Relaxed structures from a DFT study of ZnEt2 adsorbed on bare In0.5Ga0.5As(110)

They can include metastable forms and reference structures, such as a clean host or a free molecule. Learned potentials proposed many of the starting structures, and made any amorphous part.

A slab (As40C4Ga20H10In20Zn), relaxed in r2SCAN+rVV10 with the first 32 atoms held:
95
Lattice="14.3476 0 0 -4.7253 13.5471 0 0 0 33" pbc="T T F"
As 2.444 0.86 5
As 12.024 4.247 5
As 7.255 7.634 5
As 2.487 11.021 5
As 9.668 0.518 5.185
As 4.9 3.905 5.185
As 0.132 7.292 5.185
As 9.711 10.679 5.185
In 9.822 3.061 5.726
In 5.054 6.448 5.726
In 0.286 9.835 5.726
In -4.482 13.222 5.726
Ga 2.691 3.124 5.833
Ga -2.077 6.511 5.833
Ga 7.503 9.898 5.833
Ga 2.734 13.285 5.833
As 5.932 0.875 7.337
In 13.05 3.345 7.277
As 1.163 4.262 7.337
In 8.282 6.731 7.277
As 10.743 7.649 7.337
In 3.514 10.118 7.277
As 5.975 11.035 7.337
In -1.255 13.505 7.277
Ga 5.899 3.35 7.38
Ga 1.131 6.737 7.38
Ga 10.71 10.124 7.38
Ga 5.942 13.51 7.38
As 13.013 0.725 7.492
As 8.245 4.112 7.492
As 3.476 7.498 7.492
As -1.292 10.885 7.492
As 9.542 0.829 9.431
As 4.793 4.211 9.439
As 0.021 7.609 9.438
As 9.604 10.97 9.445
As 2.278 0.671 9.534
In 2.336 3.293 9.475
Ga 9.475 3.309 9.481
As 11.825 4.106 9.494
Ga 4.727 6.695 9.485
In 11.899 6.73 9.5
As 7.1 7.449 9.544
Ga -0.059 10.095 9.492
In 7.138 10.076 9.487
As 2.312 10.847 9.532
In 2.351 13.473 9.495
Ga 9.54 13.451 9.477
As 13.11 0.816 11.443
Ga 13.047 3.261 11.45
As 8.315 4.226 11.479
As 3.564 7.61 11.476
As -1.231 11 11.486
As 5.784 0.699 11.642
As 1.037 4.07 11.605
Ga 8.286 6.698 11.613
Ga 3.499 10.075 11.579
As 5.846 10.855 11.633
Ga -1.309 13.469 11.621
In 5.844 3.329 11.715
In 1.111 6.691 11.673
As 10.636 7.492 11.675
In 5.925 13.478 11.662
In 10.64 10.154 11.758
Ga -2.095 6.431 13.143
Ga 2.636 13.162 13.126
Ga 2.561 3.035 13.216
In 9.776 3 13.218
Ga 7.441 9.839 13.167
In 0.293 9.853 13.232
In 5.083 6.487 13.253
In -4.66 13.499 13.535
As 12.144 4.025 13.639
As 2.586 0.681 13.792
As 7.429 7.481 13.792
As 2.644 10.823 13.779
As 9.442 0.554 13.965
As 4.655 4.027 13.977
As -0.045 7.373 13.98
As 9.451 10.891 13.991
Zn -0.33 2.613 14.761
H 1.437 4.535 15.015
H 12.462 0.095 15.127
C 13.174 0.834 15.511
C 1.01 3.759 15.662
H 12.473 1.623 15.845
H 1.842 3.169 16.059
H -0.567 5.064 16.435
H 9.815 12.951 16.439
C 13.968 0.297 16.703
C 0.26 4.455 16.809
H 0.338 1.032 17.075
H 0.92 5.121 17.374
H 13.309 0.025 17.532
H -0.156 3.734 17.518

A slab (As40C4Ga20H10In20Zn), relaxed in r2SCAN+rVV10 with the first 32 atoms held:
95
Lattice="14.3476 0 0 -4.7253 13.5471 0 0 0 33" pbc="T T F"
As 2.444 0.86 5
As 12.024 4.247 5
As 7.255 7.634 5
As 2.487 11.021 5
As 9.668 0.518 5.185
As 4.9 3.905 5.185
As 0.132 7.292 5.185
As 9.711 10.679 5.185
In 9.822 3.061 5.726
In 5.054 6.448 5.726
In 0.286 9.835 5.726
In -4.482 13.222 5.726
Ga 2.691 3.124 5.833
Ga -2.077 6.511 5.833
Ga 7.503 9.898 5.833
Ga 2.734 13.285 5.833
As 5.932 0.875 7.337
In 13.05 3.345 7.277
As 1.163 4.262 7.337
In 8.282 6.731 7.277
As 10.743 7.649 7.337
In 3.514 10.118 7.277
As 5.975 11.035 7.337
In -1.255 13.505 7.277
Ga 5.899 3.35 7.38
Ga 1.131 6.737 7.38
Ga 10.71 10.124 7.38
Ga 5.942 13.51 7.38
As 13.013 0.725 7.492
As 8.245 4.112 7.492
As 3.476 7.498 7.492
As -1.292 10.885 7.492
As 9.546 0.821 9.438
As 4.798 4.216 9.438
As 0.022 7.614 9.436
As 9.601 10.985 9.437
As 2.284 0.679 9.537
In 2.341 3.3 9.486
Ga 9.457 3.3 9.488
As 11.808 4.091 9.48
Ga 4.718 6.698 9.493
In 11.912 6.712 9.48
As 7.095 7.446 9.542
Ga -0.059 10.101 9.493
In 7.141 10.073 9.482
As 2.313 10.846 9.533
In 2.35 13.473 9.498
Ga 9.542 13.469 9.482
Ga 13.086 3.303 11.413
As 13.111 0.833 11.47
As 8.295 4.208 11.489
As 3.56 7.601 11.494
As -1.224 11.031 11.48
As 5.799 0.716 11.65
As 1.061 4.058 11.614
Ga 8.265 6.676 11.61
As 10.619 7.482 11.631
Ga 3.497 10.066 11.579
As 5.845 10.848 11.627
Ga -1.297 13.515 11.64
In 5.788 3.345 11.745
In 1.104 6.675 11.664
In 10.668 10.118 11.709
In 5.932 13.471 11.672
Ga -2.085 6.527 13.114
Ga 7.416 9.78 13.138
Ga 2.654 13.183 13.136
In 9.78 3.006 13.226
In 0.306 9.895 13.223
In 5.045 6.434 13.288
In -4.487 13.275 13.327
Ga 2.26 3.147 13.6
As 12.135 4.125 13.572
As 2.587 0.69 13.811
As 7.404 7.439 13.789
As 2.661 10.84 13.78
As 9.472 0.56 13.983
As 4.59 3.988 13.99
As -0.038 7.418 13.972
As 9.456 10.776 13.969
Zn -0.414 2.767 14.598
H 12.819 0.453 15.12
H 1.811 4.934 15.166
C 1.366 3.952 15.366
H 0.332 4.289 15.601
C 13.448 1.168 15.669
H -0.027 0.625 16.046
H 11.725 2.233 16.497
H 3.056 3.129 16.453
C 1.985 3.287 16.593
C 12.617 1.707 16.846
H 1.542 2.308 16.788
H 12.283 0.898 17.501
H 13.193 2.407 17.458
H 1.855 3.899 17.489

A slab (As40C4Ga20H10In20Zn), relaxed in r2SCAN+rVV10 with the first 32 atoms held:
95
Lattice="14.3476 0 0 -4.7253 13.5471 0 0 0 33" pbc="T T F"
As 2.444 0.86 5
As 12.024 4.247 5
As 7.255 7.634 5
As 2.487 11.021 5
As 9.668 0.518 5.185
As 4.9 3.905 5.185
As 0.132 7.292 5.185
As 9.711 10.679 5.185
In 9.822 3.061 5.726
In 5.054 6.448 5.726
In 0.286 9.835 5.726
In -4.482 13.222 5.726
Ga 2.691 3.124 5.833
Ga -2.077 6.511 5.833
Ga 7.503 9.898 5.833
Ga 2.734 13.285 5.833
As 5.932 0.875 7.337
In 13.05 3.345 7.277
As 1.163 4.262 7.337
In 8.282 6.731 7.277
As 10.743 7.649 7.337
In 3.514 10.118 7.277
As 5.975 11.035 7.337
In -1.255 13.505 7.277
Ga 5.899 3.35 7.38
Ga 1.131 6.737 7.38
Ga 10.71 10.124 7.38
Ga 5.942 13.51 7.38
As 13.013 0.725 7.492
As 8.245 4.112 7.492
As 3.476 7.498 7.492
As -1.292 10.885 7.492
As 9.552 0.832 9.434
As 4.791 4.214 9.44
As -0.017 7.618 9.409
As 9.612 10.984 9.436
As 2.281 0.683 9.538
In 2.325 3.311 9.489
Ga 9.481 3.317 9.493
As 11.851 4.06 9.531
Ga 4.714 6.699 9.486
In 11.88 6.681 9.494
As 7.085 7.448 9.535
Ga -0.054 10.101 9.491
In 7.153 10.07 9.471
As 2.316 10.847 9.529
In 2.366 13.47 9.486
Ga 9.536 13.469 9.482
As 13.1 0.833 11.469
As 8.337 4.229 11.503
As 3.51 7.613 11.457
As -1.202 10.984 11.501
As 5.808 0.699 11.638
Ga 13.028 3.304 11.587
As 1.023 4.097 11.631
In 1.033 6.72 11.645
Ga 8.283 6.706 11.591
As 10.642 7.433 11.647
Ga 3.517 10.077 11.568
As 5.858 10.863 11.603
Ga -1.265 13.453 11.592
In 5.875 3.327 11.698
In 10.683 10.055 11.679
In 5.915 13.486 11.68
Ga 2.605 3.031 13.129
Ga 7.411 9.79 13.117
Ga 2.68 13.189 13.126
In 5.018 6.471 13.214
In -4.463 13.23 13.23
In 9.866 3.07 13.258
In 0.357 9.904 13.283
Ga 11.939 6.426 13.495
As 2.6 0.689 13.779
As 12.228 4.012 13.787
As 7.356 7.457 13.766
As 2.717 10.851 13.768
As 9.477 10.756 13.947
As 9.458 0.605 13.964
As 4.659 4.008 13.963
As -0.056 7.408 13.973
H 9.982 6.209 14.707
H -1.288 11.367 14.927
Zn -2.123 8.345 15.14
C 10.68 6.842 15.268
H 10.071 7.745 15.422
H 0.03 10.569 15.837
C -1 10.946 15.9
H 11.634 5.261 16.422
C -1.965 9.863 16.358
H -2.97 10.273 16.486
C 11.061 6.174 16.589
H -0.957 11.803 16.581
H 10.17 5.912 17.166
H 11.671 6.824 17.224
H -1.652 9.467 17.329

A slab (As40C4Ga20H10In20Zn), relaxed in r2SCAN+rVV10 with the first 32 atoms held:
95
Lattice="14.3476 0 0 -4.7253 13.5471 0 0 0 33" pbc="T T F"
As 2.444 0.86 5
As 12.024 4.247 5
As 7.255 7.634 5
As 2.487 11.021 5
As 9.668 0.518 5.185
As 4.9 3.905 5.185
As 0.132 7.292 5.185
As 9.711 10.679 5.185
In 9.822 3.061 5.726
In 5.054 6.448 5.726
In 0.286 9.835 5.726
In -4.482 13.222 5.726
Ga 2.691 3.124 5.833
Ga -2.077 6.511 5.833
Ga 7.503 9.898 5.833
Ga 2.734 13.285 5.833
As 5.932 0.875 7.337
In 13.05 3.345 7.277
As 1.163 4.262 7.337
In 8.282 6.731 7.277
As 10.743 7.649 7.337
In 3.514 10.118 7.277
As 5.975 11.035 7.337
In -1.255 13.505 7.277
Ga 5.899 3.35 7.38
Ga 1.131 6.737 7.38
Ga 10.71 10.124 7.38
Ga 5.942 13.51 7.38
As 13.013 0.725 7.492
As 8.245 4.112 7.492
As 3.476 7.498 7.492
As -1.292 10.885 7.492
As 9.556 0.834 9.435
As 4.79 4.203 9.442
As 0.012 7.602 9.434
As 9.604 10.987 9.438
As 2.284 0.678 9.54
In 2.325 3.304 9.486
Ga 9.482 3.319 9.489
As 11.852 4.072 9.533
Ga 4.721 6.685 9.48
In 11.895 6.697 9.489
As 7.083 7.449 9.531
Ga -0.054 10.085 9.483
In 7.146 10.071 9.474
As 2.305 10.86 9.516
In 2.366 13.485 9.492
Ga 9.535 13.472 9.485
As 13.097 0.836 11.477
As 8.309 4.229 11.48
As 3.563 7.596 11.455
Ga 3.512 10.051 11.517
As -1.213 10.997 11.479
Ga 13.036 3.301 11.583
As 1.036 4.084 11.634
Ga 8.24 6.697 11.604
As 10.595 7.478 11.628
As 5.852 10.851 11.603
Ga -1.255 13.465 11.602
As 5.82 0.705 11.656
In 5.844 3.349 11.73
In 1.1 6.708 11.68
In 10.666 10.106 11.707
In 5.915 13.473 11.679
Ga -2.184 6.397 13.12
Ga 2.694 13.188 13.143
Ga 2.625 3.047 13.154
In 9.831 3.082 13.23
In 0.272 9.809 13.232
Ga 7.382 9.826 13.203
In -4.457 13.256 13.249
In 4.97 6.606 13.408
As 2.635 10.808 13.714
As 2.616 0.695 13.787
As 12.177 4.059 13.778
As 7.414 7.465 13.789
As 9.47 0.609 13.972
As 4.658 4.059 13.982
As -0.12 7.355 13.962
As 9.479 10.794 13.973
H 2.707 7.248 14.748
H 6.111 11.294 14.811
Zn 4.57 9.204 15.012
C 3.443 7.611 15.472
C 5.83 10.589 15.607
H 3.973 6.737 15.867
H 6.756 10.139 15.982
H 2.106 9.134 16.336
H 4.226 11.854 16.394
C 2.671 8.253 16.65
C 5.163 11.402 16.729
H 1.956 7.54 17.07
H 5.808 12.217 17.073
H 3.341 8.56 17.457
H 4.936 10.776 17.595

The free adsorbate (C4H10Zn), relaxed in r2SCAN+rVV10:
15
C4H10Zn
Zn -0.056 0.022 -0.677
C 2.203 1.487 0.46
C 1.233 1.458 -0.727
H 2.915 2.315 0.385
H 1.679 1.603 1.411
H 2.789 0.568 0.53
H 1.793 1.381 -1.665
H 0.689 2.407 -0.788
C -2.105 -1.526 0.719
C -1.343 -1.414 -0.608
H -2.667 -0.617 0.943
H -2.824 -2.351 0.709
H -1.432 -1.7 1.561
H -0.822 -2.354 -0.819
H -2.051 -1.28 -1.434
